Relaxed structures from a DFT study of interstitial Fe in SiC (P63mc)

They can include metastable forms and reference structures, such as a clean host or a free molecule. Learned potentials proposed many of the starting structures, and made any amorphous part.

A periodic cell (C80FeSi80, charge -2), relaxed in HSE06:
161
Lattice="-6.1558 10.6622 0 7.6948 -2.6655 -10.0772 -12.3116 -5.3311 0" pbc="T T T"
Si -6.155 -5.329 -10.072
Si -3.077 -5.307 -10.072
Si -0.003 -5.328 -10.07
Si -7.695 -2.666 -10.071
Si 1.536 -2.665 -10.07
Si -6.136 -0.011 -10.072
Si -0.021 -0.011 -10.069
Si 3.073 -0.001 -10.075
Si -4.617 2.662 -10.07
Si -1.541 2.663 -10.071
Fe -3.08 -1.778 -8.804
C -6.174 -5.348 -8.186
C -3.077 -5.346 -8.19
C -7.721 -2.674 -8.186
C 1.562 -2.672 -8.182
C 4.621 -2.672 -8.19
C -9.236 0.001 -8.192
C -6.171 0.008 -8.19
C 0.014 0.009 -8.186
C 3.075 -0.004 -8.185
C -10.77 2.667 -8.192
C -7.691 2.668 -8.189
C -4.619 2.682 -8.183
C -1.535 2.688 -8.185
C 1.53 2.668 -8.189
C -6.142 5.322 -8.183
C -3.075 5.333 -8.188
C 0.003 5.339 -8.193
C -4.724 -2.727 -8.14
C -1.434 -2.723 -8.138
C -3.077 0.12 -8.139
Si -4.62 -6.211 -7.566
Si -6.172 -3.563 -7.553
Si 0.013 -3.56 -7.55
Si -7.692 -0.895 -7.566
Si 1.535 -0.895 -7.559
Si 4.612 -0.896 -7.56
Si -9.229 1.78 -7.566
Si -6.149 1.778 -7.562
Si -3.079 1.791 -7.552
Si -0.011 1.779 -7.561
Si 3.065 1.775 -7.56
Si -7.69 4.449 -7.562
Si -4.618 4.442 -7.558
Si -1.535 4.45 -7.563
Si 1.539 4.444 -7.565
Si -3.07 7.106 -7.559
Si 0.006 7.112 -7.565
Si -3.079 -3.574 -7.541
Si -4.636 -0.879 -7.541
Si -1.522 -0.877 -7.539
C -7.7 -6.224 -5.663
C -9.243 -3.556 -5.663
C -6.178 -3.566 -5.653
C -10.773 -0.888 -5.673
C -7.692 -0.893 -5.671
C 1.537 -0.891 -5.659
C -12.308 1.78 -5.673
C -9.231 1.779 -5.673
C -6.154 1.778 -5.663
C -0.005 1.779 -5.662
C -10.774 4.449 -5.671
C -7.693 4.445 -5.663
C -4.616 4.444 -5.659
C -1.539 4.447 -5.67
C -3.072 7.106 -5.662
C -3.078 -3.556 -5.646
C -4.621 -0.887 -5.646
C -1.536 -0.885 -5.643
C -3.079 1.799 -5.649
C -6.136 7.098 -5.647
Si -4.625 -2.669 -5.052
Si -1.533 -2.668 -5.051
Si -9.228 -0.002 -5.052
Si -3.079 0.007 -5.051
Si -10.77 2.674 -5.051
Si -6.161 -5.331 -5.038
Si -7.699 -2.669 -5.039
Si -6.154 -0.003 -5.038
Si -0.004 0 -5.035
Si 3.074 -0.002 -5.039
Si -7.693 2.667 -5.044
Si -4.616 2.669 -5.035
Si -1.543 2.671 -5.037
Si 1.534 2.666 -5.043
Si -9.234 5.336 -5.038
Si -6.152 5.331 -5.034
Si -3.077 5.33 -5.04
Si -0.002 5.332 -5.05
Si -4.613 7.993 -5.035
Si -1.536 7.995 -5.041
C -10.774 -2.663 -3.157
C -7.698 -2.664 -3.15
C -4.621 -2.667 -3.15
C -12.317 -0.002 -3.177
C -9.229 -0.002 -3.178
C -13.849 2.665 -3.156
C -10.772 2.672 -3.178
C -7.696 2.666 -3.157
C -12.313 5.329 -3.15
C -3.079 5.33 -3.152
C -9.233 -5.33 -3.149
C -6.158 0.001 -3.149
C -3.078 0.003 -3.15
C 0.003 0.004 -3.145
C -4.621 2.667 -3.144
C -1.539 2.668 -3.149
C -9.234 5.33 -3.15
C -6.157 5.328 -3.144
C -7.692 7.996 -3.15
C -4.612 7.998 -3.145
Si -10.771 -4.437 -2.514
Si -7.693 -4.441 -2.516
Si -12.31 -1.771 -2.52
Si -9.236 -1.77 -2.52
Si -6.158 -1.776 -2.518
Si -3.079 -1.777 -2.526
Si -13.846 0.888 -2.521
Si -10.772 0.89 -2.539
Si -7.701 0.888 -2.52
Si -4.619 0.887 -2.517
Si -1.54 0.891 -2.518
Si -12.307 3.55 -2.52
Si -15.384 3.554 -2.514
Si -9.237 3.55 -2.52
Si -6.161 3.551 -2.511
Si -3.079 3.554 -2.516
Si -10.774 6.219 -2.518
Si -7.697 6.22 -2.518
Si -4.617 6.218 -2.516
Si -6.155 8.886 -2.519
C -10.773 0.889 -0.752
C -10.769 -4.435 -0.623
C -12.319 -1.788 -0.634
C -9.228 -1.786 -0.635
C -6.156 -1.776 -0.622
C -13.866 0.888 -0.635
C -7.682 0.89 -0.633
C -4.615 0.887 -0.622
C -1.54 0.887 -0.624
C -15.383 3.554 -0.622
C -12.318 3.564 -0.634
C -9.227 3.565 -0.634
C -6.163 3.551 -0.619
C -3.082 3.553 -0.622
C -13.848 6.222 -0.623
C -10.774 6.22 -0.623
C -7.697 6.223 -0.624
C -4.622 6.218 -0.623
C -9.235 8.884 -0.627
C -6.153 8.888 -0.625
Si -12.306 -5.325 -0.003
Si -12.327 -0.008 -0.009
Si -9.22 -0.007 -0.008
Si -3.077 -0.001 -0.002
Si -16.923 2.666 -0.002
Si -10.773 2.682 -0.008
Si -15.386 5.334 0
Si -6.161 5.328 0
Si -10.775 7.996 0
Si -7.693 7.999 -0.004

A periodic cell (C80FeSi80, charge -1, net moment 1 μB), relaxed in HSE06:
161
Lattice="-6.1558 10.6622 0 7.6948 -2.6655 -10.0772 -12.3116 -5.3311 0" pbc="T T T"
Si -4.616 -7.95 -10.069
Si -6.155 -5.33 -10.071
Si -3.079 -5.326 -10.071
Si -7.693 -2.669 -10.074
Si 4.629 -2.671 -10.074
Si -6.147 0 -10.071
Si -7.707 2.661 -10.071
Si -4.621 2.665 -10.076
Si -1.542 2.659 -10.075
Si -3.088 5.33 -10.073
Fe 1.539 6.235 -8.808
C -6.161 -5.308 -8.183
C -3.072 -5.303 -8.184
C -7.687 -2.669 -8.186
C -4.615 -2.661 -8.187
C -1.535 -2.656 -8.192
C 1.538 -2.665 -8.191
C 4.606 -2.66 -8.189
C -9.161 -0.084 -8.17
C -6.138 -0.002 -8.183
C -3.074 -0.003 -8.19
C 0.002 -0.002 -8.191
C 3.082 -0.001 -8.189
C 1.54 2.642 -8.191
C -7.683 2.674 -8.186
C -4.618 2.664 -8.187
C -1.551 2.651 -8.188
C -0.075 5.243 -8.171
C -6.162 5.335 -8.189
C -3.097 5.326 -8.186
C -10.772 2.809 -8.133
Si 0 -3.551 -7.563
Si -6.158 -3.547 -7.557
Si -3.072 -3.541 -7.561
Si -7.681 -0.895 -7.552
Si -4.609 -0.887 -7.557
Si -1.534 -0.885 -7.562
Si 1.543 -0.887 -7.563
Si 4.622 -0.884 -7.559
Si -6.155 1.774 -7.557
Si -3.081 1.771 -7.56
Si -0.004 1.776 -7.563
Si 3.083 1.776 -7.561
Si -4.627 4.442 -7.559
Si -1.556 4.43 -7.555
Si -7.702 4.45 -7.558
Si -3.079 7.103 -7.563
Si -4.618 -6.175 -7.541
Si -9.222 1.816 -7.536
Si 1.538 4.391 -7.503
Si -0.012 7.143 -7.538
C -7.692 -6.218 -5.662
C -9.232 -3.551 -5.663
C -6.156 -3.55 -5.66
C -3.078 -3.548 -5.668
C -7.679 -0.893 -5.652
C -4.612 -0.888 -5.662
C -1.536 -0.886 -5.669
C 1.542 -0.887 -5.67
C -12.316 1.777 -5.652
C -6.156 1.776 -5.66
C -3.081 1.775 -5.664
C 0 1.781 -5.667
C -7.7 4.445 -5.662
C -4.623 4.441 -5.664
C -1.555 4.434 -5.657
C -6.156 7.109 -5.671
C -3.075 7.105 -5.669
C -10.772 -0.892 -5.632
C -9.229 1.779 -5.65
C -10.774 4.467 -5.646
Si -4.612 7.994 -5.05
Si -6.156 -5.324 -5.032
Si -10.773 -2.669 -5.03
Si -7.692 -2.664 -5.035
Si -4.617 -2.664 -5.041
Si -1.54 -2.665 -5.049
Si -9.225 -0.001 -5.042
Si -6.151 -0.001 -5.035
Si -3.075 0 -5.042
Si 0.003 0.004 -5.046
Si 3.08 0.002 -5.044
Si -10.773 2.675 -5.05
Si -7.694 2.668 -5.035
Si -4.618 2.665 -5.039
Si -1.542 2.665 -5.039
Si -9.236 5.339 -5.035
Si -6.159 5.332 -5.045
Si -3.081 5.328 -5.04
Si -0.01 5.328 -5.044
Si -1.539 7.996 -5.038
C -9.234 -5.329 -3.156
C -4.62 -2.666 -3.154
C -3.076 0.001 -3.156
C 0.001 0.003 -3.165
C -13.85 2.666 -3.152
C -10.773 2.668 -3.153
C -1.539 2.663 -3.151
C -6.156 5.33 -3.159
C -3.078 5.33 -3.152
C -7.699 7.993 -3.171
C -4.611 7.993 -3.171
C -10.773 -2.668 -3.145
C -7.696 -2.667 -3.146
C -12.315 -0.001 -3.149
C -9.23 0.001 -3.148
C -6.152 0.001 -3.145
C -7.692 2.668 -3.147
C -4.615 2.666 -3.15
C -12.316 5.334 -3.143
C -9.234 5.333 -3.149
Si -10.773 -4.445 -2.519
Si -7.699 -4.443 -2.513
Si -12.313 -1.778 -2.518
Si -9.235 -1.776 -2.517
Si -6.157 -1.777 -2.518
Si -3.079 -1.776 -2.53
Si -13.852 0.889 -2.519
Si -10.773 0.889 -2.524
Si -7.693 0.89 -2.518
Si -4.613 0.889 -2.516
Si -1.536 0.886 -2.521
Si -15.389 3.556 -2.529
Si -12.311 3.554 -2.519
Si -9.234 3.555 -2.52
Si -6.153 3.556 -2.518
Si -3.075 3.554 -2.518
Si -10.774 6.22 -2.517
Si -7.694 6.218 -2.526
Si -4.617 6.218 -2.528
Si -6.155 8.882 -2.54
C -6.156 8.836 -0.727
C -10.766 -4.432 -0.631
C -12.312 -1.776 -0.622
C -9.235 -1.773 -0.623
C -6.163 -1.778 -0.624
C -13.85 0.889 -0.623
C -10.773 0.888 -0.627
C -7.692 0.89 -0.625
C -4.612 0.888 -0.623
C -1.544 0.897 -0.633
C -9.235 3.549 -0.626
C -15.363 3.562 -0.639
C -12.306 3.553 -0.624
C -6.153 3.556 -0.625
C -3.074 3.553 -0.624
C -13.856 6.219 -0.62
C -10.776 6.219 -0.623
C -7.704 6.199 -0.639
C -4.608 6.201 -0.64
C -9.261 8.891 -0.64
Si -7.7 -2.666 0
Si -12.312 0 0.001
Si -9.232 0.003 -0.003
Si -6.152 0.001 -0.002
Si -16.869 2.649 -0.041
Si -10.77 2.663 -0.002
Si -7.691 2.668 -0.002
Si -4.613 2.666 -0.001
Si -6.155 5.338 -0.001
Si -7.754 7.978 -0.041

A periodic cell (C80FeSi80, net moment 2 μB), relaxed in HSE06:
161
Lattice="-6.1558 10.6622 0 7.6948 -2.6655 -10.0772 -12.3116 -5.3311 0" pbc="T T T"
Si -4.622 -2.65 -10.073
Si 4.592 -2.669 -10.074
Si -1.532 -2.644 -10.074
Si -6.145 -0.011 -10.073
Si -3.076 0.001 -10.076
Si -4.595 2.663 -10.072
Si -3.081 5.329 -10.075
Si -0.015 5.313 -10.074
Fe -9.236 3.553 -8.973
C -6.17 -5.324 -8.194
C -7.694 -2.664 -8.189
C -4.619 -2.654 -8.185
C 1.533 -2.663 -8.188
C 4.598 -2.671 -8.186
C -1.537 -2.65 -8.185
C -9.234 -0.014 -8.194
C -6.147 -0.006 -8.185
C -3.076 0.001 -8.187
C 0.002 0.006 -8.19
C 3.075 0.001 -8.19
C -4.601 2.661 -8.184
C -1.536 2.661 -8.189
C 1.54 2.666 -8.19
C -6.143 5.34 -8.191
C -3.08 5.329 -8.187
C -0.013 5.319 -8.187
C -3.077 -5.235 -8.14
C -10.86 2.616 -8.14
C -7.611 2.62 -8.139
Si -6.155 -3.547 -7.559
Si -0.004 -3.545 -7.557
Si -7.688 -0.89 -7.558
Si -4.615 -0.887 -7.554
Si -1.535 -0.88 -7.558
Si 1.537 -0.886 -7.561
Si 4.609 -0.893 -7.561
Si -3.069 1.775 -7.555
Si 0.003 1.779 -7.56
Si 3.079 1.778 -7.561
Si -4.612 4.438 -7.556
Si -1.544 4.434 -7.557
Si 1.532 4.441 -7.561
Si -3.09 7.106 -7.557
Si -4.659 -6.196 -7.526
Si -3.078 -3.523 -7.538
Si -9.235 1.731 -7.526
Si -6.129 1.763 -7.536
Si -7.654 4.467 -7.524
Si -0.031 7.091 -7.54
C -7.693 -6.223 -5.667
C -9.232 -3.553 -5.667
C -6.154 -3.554 -5.663
C -10.774 -0.883 -5.667
C -7.694 -0.886 -5.663
C -4.617 -0.888 -5.66
C -1.54 -0.885 -5.665
C 1.538 -0.888 -5.667
C -12.328 1.768 -5.651
C -3.075 1.776 -5.661
C 0.002 1.779 -5.666
C -10.775 4.444 -5.65
C -4.618 4.441 -5.66
C -1.543 4.439 -5.662
C -6.16 7.109 -5.662
C -3.084 7.106 -5.662
C -3.08 -3.537 -5.648
C -9.234 1.777 -5.65
C -6.141 1.769 -5.646
C -7.692 4.445 -5.647
Si 3.081 -0.001 -5.05
Si 1.54 2.671 -5.05
Si -6.158 -5.33 -5.036
Si -7.694 -2.664 -5.044
Si -4.619 -2.661 -5.032
Si -1.541 -2.66 -5.036
Si -9.234 -0.001 -5.036
Si -6.153 -0.002 -5.032
Si -3.079 -0.001 -5.04
Si -0.003 0 -5.049
Si -10.782 2.661 -5.042
Si -7.687 2.662 -5.04
Si -4.611 2.664 -5.032
Si -1.539 2.665 -5.042
Si -9.234 5.34 -5.04
Si -6.153 5.334 -5.032
Si -3.08 5.33 -5.038
Si -0.005 5.329 -5.037
Si -4.62 7.997 -5.043
Si -1.545 7.994 -5.037
C -9.227 -5.334 -3.164
C -10.772 -2.657 -3.164
C -7.694 -2.664 -3.155
C -12.312 0.001 -3.151
C -9.234 0.003 -3.151
C -3.083 -0.002 -3.153
C -0.007 -0.003 -3.162
C -13.851 2.666 -3.151
C -10.774 2.665 -3.151
C -1.54 2.666 -3.154
C -12.31 5.331 -3.151
C -9.234 5.332 -3.15
C -4.618 7.996 -3.154
C -4.621 -2.665 -3.145
C -6.158 -0.002 -3.145
C -7.693 2.667 -3.15
C -4.615 2.667 -3.145
C -6.154 5.333 -3.146
C -3.078 5.332 -3.149
C -7.697 7.996 -3.15
Si -10.773 -4.442 -2.566
Si -7.689 -4.44 -2.53
Si -12.315 -1.773 -2.53
Si -9.23 -1.772 -2.53
Si -6.157 -1.777 -2.515
Si -3.081 -1.778 -2.518
Si -13.851 0.889 -2.52
Si -10.774 0.89 -2.52
Si -7.695 0.892 -2.518
Si -4.62 0.888 -2.518
Si -1.547 0.889 -2.531
Si -15.389 3.55 -2.53
Si -12.312 3.554 -2.52
Si -9.234 3.554 -2.522
Si -6.155 3.555 -2.518
Si -3.078 3.555 -2.517
Si -10.771 6.219 -2.518
Si -7.696 6.219 -2.519
Si -4.616 6.22 -2.518
Si -6.159 8.88 -2.53
C -10.773 -4.441 -0.728
C -12.331 -1.751 -0.638
C -6.159 -1.777 -0.621
C -9.213 -1.747 -0.638
C -13.851 0.889 -0.625
C -10.774 0.892 -0.624
C -7.693 0.899 -0.624
C -4.629 0.889 -0.624
C -1.577 0.891 -0.638
C -15.376 3.526 -0.638
C -12.309 3.554 -0.624
C -9.234 3.553 -0.626
C -6.154 3.558 -0.624
C -3.077 3.554 -0.624
C -13.815 6.224 -0.637
C -10.762 6.219 -0.623
C -7.697 6.21 -0.625
C -4.615 6.222 -0.624
C -9.239 8.883 -0.623
C -6.172 8.853 -0.637
Si -7.697 -2.665 0.001
Si -10.772 -2.534 -0.018
Si -6.163 0.001 0.001
Si -7.692 2.672 -0.001
Si -4.618 2.667 -0.001
Si -1.539 2.665 -0.002
Si -15.275 5.267 -0.018
Si -9.231 5.326 0
Si -6.153 5.333 -0.001
Si -3.078 5.332 -0.001
Si -4.617 7.999 -0.002
Si -6.273 10.596 -0.018

A periodic cell (C80FeSi80, charge +1, net moment 3 μB), relaxed in HSE06:
161
Lattice="-6.1558 10.6622 0 7.6948 -2.6655 -10.0772 -12.3116 -5.3311 0" pbc="T T T"
Si -3.077 -5.331 -10.074
Si -4.618 -2.666 -10.074
Si -1.541 -2.667 -10.076
Si -6.154 0.001 -10.075
Si -3.077 0 -10.075
C -6.16 -5.33 -8.187
C -3.075 -5.329 -8.185
C -7.696 -2.669 -8.187
C -4.618 -2.666 -8.187
C -1.544 -2.668 -8.189
C 1.527 -2.661 -8.192
C 4.55 -2.63 -8.223
C -9.22 -0.008 -8.194
C -6.151 0.003 -8.186
C -3.077 -0.001 -8.188
C -0.006 -0.013 -8.19
C 3.072 -0.003 -8.194
C 1.537 2.59 -8.222
C -10.773 2.681 -8.194
C -7.625 2.706 -8.221
C -4.601 2.67 -8.191
C -1.536 2.662 -8.188
C -6.147 5.342 -8.191
C -3.079 5.334 -8.19
C -0.014 5.323 -8.195
Si -4.616 -6.206 -7.556
Si -6.154 -3.553 -7.556
Si -3.079 -3.551 -7.556
Si -0.005 -3.547 -7.558
Si -7.682 -0.894 -7.556
Si -4.612 -0.89 -7.556
Si -1.543 -0.895 -7.557
Si 1.534 -0.89 -7.557
Si 4.604 -0.868 -7.557
Si -0.016 1.75 -7.556
Si -9.109 1.849 -7.636
Si -6.122 1.778 -7.557
Si -3.072 1.774 -7.558
Si 3.09 1.756 -7.557
Si 1.538 4.301 -7.635
Si -4.615 4.446 -7.557
Si -1.551 4.436 -7.556
Si -7.679 4.472 -7.556
Si -3.11 7.108 -7.557
Si -0.124 7.178 -7.636
Fe -10.772 0.889 -6.656
C -7.699 -6.217 -5.664
C -9.234 -3.559 -5.664
C -6.155 -3.554 -5.663
C -3.077 -3.551 -5.662
C -7.679 -0.896 -5.664
C -4.613 -0.89 -5.663
C -1.539 -0.89 -5.663
C 1.538 -0.889 -5.663
C -6.148 1.78 -5.665
C -3.076 1.774 -5.664
C -0.001 1.77 -5.663
C -7.69 4.448 -5.664
C -4.618 4.444 -5.664
C -1.555 4.433 -5.662
C -10.772 4.46 -5.663
C -6.158 7.111 -5.663
C -3.085 7.111 -5.664
C -10.773 -0.93 -5.629
C -12.348 1.797 -5.629
C -9.197 1.798 -5.63
Si -6.161 -5.324 -5.037
Si -7.691 -2.673 -5.038
Si -4.616 -2.665 -5.039
Si -1.54 -2.664 -5.039
Si -9.18 -0.03 -4.991
Si -6.144 0.002 -5.039
Si -3.076 -0.002 -5.04
Si -0.002 -0.006 -5.038
Si 3.074 -0.002 -5.036
Si 1.538 2.641 -5.025
Si -10.772 2.727 -4.99
Si -7.672 2.679 -5.028
Si -4.609 2.668 -5.041
Si -1.542 2.655 -5.037
Si -9.226 5.341 -5.037
Si -6.153 5.337 -5.039
Si -3.088 5.334 -5.037
Si -0.054 5.3 -4.989
Si -4.623 7.999 -5.038
Si -1.561 8.008 -5.025
C -7.695 -2.664 -3.152
C -4.618 -2.666 -3.151
C -6.156 0.001 -3.154
C -3.079 0 -3.152
C -4.613 2.667 -3.155
C -12.31 5.331 -3.151
C -9.232 5.331 -3.15
C -6.155 5.331 -3.151
C -7.695 7.997 -3.15
C -9.233 -5.33 -3.148
C -10.773 -2.67 -3.142
C -12.317 -0.003 -3.126
C -9.23 -0.003 -3.128
C 0 -0.001 -3.149
C -13.855 2.668 -3.142
C -10.772 2.671 -3.127
C -7.691 2.667 -3.146
C -1.538 2.664 -3.149
C -3.078 5.332 -3.149
C -4.618 7.998 -3.148
Si -10.773 -4.446 -2.518
Si -7.69 -4.44 -2.525
Si -12.313 -1.786 -2.507
Si -9.232 -1.786 -2.509
Si -6.154 -1.776 -2.521
Si -3.08 -1.777 -2.525
Si -13.859 0.892 -2.507
Si -10.773 0.888 -2.509
Si -7.687 0.891 -2.511
Si -4.619 0.891 -2.529
Si -1.54 0.888 -2.523
Si -15.393 3.556 -2.518
Si -12.318 3.56 -2.508
Si -9.226 3.56 -2.51
Si -6.151 3.552 -2.525
Si -3.077 3.554 -2.52
Si -10.771 6.221 -2.52
Si -7.694 6.22 -2.523
Si -4.617 6.22 -2.522
Si -6.158 8.884 -2.522
C -10.769 -4.443 -0.623
C -12.312 -1.78 -0.617
C -9.234 -1.779 -0.619
C -6.154 -1.774 -0.627
C -13.853 0.89 -0.617
C -10.774 0.888 -0.62
C -7.697 0.887 -0.622
C -4.627 0.893 -0.638
C -1.542 0.889 -0.626
C -6.157 3.543 -0.636
C -15.388 3.557 -0.623
C -12.312 3.556 -0.619
C -9.232 3.554 -0.62
C -3.078 3.554 -0.625
C -13.837 6.227 -0.635
C -10.768 6.221 -0.625
C -7.693 6.217 -0.627
C -4.617 6.217 -0.626
C -9.236 8.887 -0.628
C -6.156 8.885 -0.625
Si -7.69 -2.661 -0.003
Si -6.16 0.001 -0.004
Si -3.095 0.009 -0.036
Si 0 0.001 -0.014
Si -7.696 2.661 -0.001
Si -4.618 2.665 -0.008
Si -1.541 2.666 0
Si -15.37 5.342 -0.032
Si -12.304 5.334 -0.002
Si -9.233 5.33 -0.001
Si -6.156 5.312 -0.034
Si -3.078 5.329 0
Si -10.774 7.998 -0.004
Si -7.697 7.996 -0.016
Si -4.616 7.996 -0.014

A periodic cell (C80FeSi80, charge +2), relaxed in HSE06:
161
Lattice="-6.1558 10.6622 0 7.6948 -2.6655 -10.0772 -12.3116 -5.3311 0" pbc="T T T"
Si -3.078 -5.329 -10.076
Si -4.617 -2.665 -10.076
C -6.155 -5.336 -8.185
C -3.08 -5.338 -8.186
C -7.699 -2.662 -8.186
C -4.619 -2.666 -8.188
C -1.547 -2.672 -8.19
C 1.523 -2.661 -8.194
C 4.534 -2.62 -8.229
C -9.258 0.015 -8.154
C -6.161 0.002 -8.186
C -3.079 0.001 -8.189
C -0.01 -0.017 -8.193
C 3.07 -0.003 -8.197
C -10.772 2.636 -8.153
C 1.537 2.57 -8.23
C -7.608 2.715 -8.231
C -4.596 2.671 -8.192
C -1.53 2.671 -8.186
C -6.141 5.345 -8.193
C -3.068 5.334 -8.187
C 0.027 5.346 -8.152
Si -6.151 -3.551 -7.555
Si -3.082 -3.553 -7.555
Si -0.007 -3.547 -7.558
Si -4.614 -0.89 -7.556
Si -1.548 -0.899 -7.558
Si 1.532 -0.891 -7.557
Si 4.601 -0.859 -7.559
Si -0.023 1.74 -7.559
Si 3.096 1.749 -7.559
Si -6.111 1.776 -7.56
Si -3.07 1.775 -7.557
Si -9.063 1.875 -7.622
Si 1.538 4.248 -7.622
Si -4.611 4.445 -7.557
Si -7.673 4.481 -7.56
Si -3.121 7.106 -7.559
Si -0.168 7.203 -7.621
Si -4.615 -6.209 -7.534
Si -7.684 -0.893 -7.536
Si -1.547 4.437 -7.534
Fe -10.771 0.889 -6.865
C -7.692 -6.221 -5.667
C -9.234 -3.552 -5.667
C -6.154 -3.553 -5.662
C -3.076 -3.552 -5.662
C -10.773 -0.872 -5.676
C -7.684 -0.894 -5.655
C -4.614 -0.889 -5.663
C -1.538 -0.888 -5.663
C 1.539 -0.889 -5.663
C -12.296 1.768 -5.675
C -9.25 1.768 -5.677
C -6.158 1.776 -5.67
C -3.079 1.774 -5.663
C 0.001 1.78 -5.667
C -7.697 4.441 -5.668
C -4.619 4.443 -5.664
C -1.551 4.435 -5.65
C -10.771 4.455 -5.652
C -6.156 7.108 -5.664
C -3.075 7.107 -5.667
Si -6.159 -5.322 -5.033
Si -7.688 -2.673 -5.033
Si -4.613 -2.664 -5.036
Si -1.537 -2.663 -5.039
Si -9.189 -0.026 -4.996
Si -6.143 0 -5.035
Si -3.076 -0.003 -5.037
Si -0.001 -0.004 -5.038
Si 3.073 -0.003 -5.035
Si -10.772 2.717 -4.994
Si -7.683 2.672 -5.045
Si -4.614 2.668 -5.041
Si -1.546 2.653 -5.031
Si 1.538 2.651 -5.04
Si -9.226 5.343 -5.032
Si -6.154 5.334 -5.037
Si -3.091 5.331 -5.031
Si -0.045 5.305 -4.994
Si -4.62 7.998 -5.038
Si -1.551 8.003 -5.04
C -10.773 -2.659 -3.158
C -7.693 -2.664 -3.151
C -6.157 0 -3.153
C -13.844 2.662 -3.157
C -7.704 2.66 -3.165
C -4.616 2.666 -3.157
C -12.309 5.331 -3.15
C -9.231 -5.33 -3.147
C -4.615 -2.665 -3.148
C -12.313 -0.001 -3.134
C -9.235 -0.002 -3.137
C -3.077 -0.001 -3.146
C 0.001 0.001 -3.149
C -10.773 2.667 -3.135
C -1.539 2.663 -3.145
C -9.23 5.333 -3.147
C -6.157 5.331 -3.148
C -3.08 5.332 -3.146
C -7.693 7.997 -3.149
C -4.616 7.996 -3.149
Si -10.774 -4.443 -2.523
Si -7.687 -4.439 -2.525
Si -12.315 -1.784 -2.511
Si -9.231 -1.784 -2.512
Si -6.152 -1.776 -2.52
Si -3.076 -1.779 -2.521
Si -13.858 0.889 -2.511
Si -10.773 0.888 -2.507
Si -7.69 0.888 -2.516
Si -4.62 0.89 -2.53
Si -1.538 0.886 -2.519
Si -6.157 3.548 -2.535
Si -15.391 3.552 -2.523
Si -12.315 3.56 -2.512
Si -9.229 3.56 -2.513
Si -3.08 3.553 -2.518
Si -10.77 6.222 -2.518
Si -7.694 6.224 -2.519
Si -4.618 6.22 -2.519
Si -6.156 8.885 -2.528
C -10.773 -4.444 -0.62
C -12.311 -1.779 -0.621
C -9.235 -1.781 -0.622
C -6.151 -1.775 -0.626
C -13.852 0.889 -0.621
C -10.774 0.888 -0.621
C -7.7 0.886 -0.627
C -4.629 0.893 -0.64
C -1.537 0.886 -0.615
C -6.162 3.539 -0.644
C -15.39 3.553 -0.62
C -12.313 3.555 -0.622
C -9.233 3.555 -0.622
C -3.079 3.554 -0.622
C -13.835 6.228 -0.637
C -10.767 6.221 -0.625
C -7.692 6.224 -0.617
C -4.619 6.221 -0.616
C -9.228 8.885 -0.617
C -6.154 8.886 -0.626
Si -7.688 -2.66 -0.006
Si -9.237 -0.002 0
Si -6.162 0.001 -0.007
Si -3.098 0.01 -0.042
Si -13.848 2.664 0.001
Si -10.773 2.666 0.001
Si -7.7 2.658 -0.005
Si -4.62 2.664 -0.013
Si -1.538 2.667 -0.001
Si -15.366 5.344 -0.043
Si -12.303 5.333 -0.005
Si -9.234 5.332 -0.001
Si -6.158 5.307 -0.043
Si -3.076 5.33 -0.001
Si -10.772 7.995 -0.003
Si -7.684 8.003 -0.01
Si -4.626 8.002 -0.011
Si -6.155 10.651 -0.01
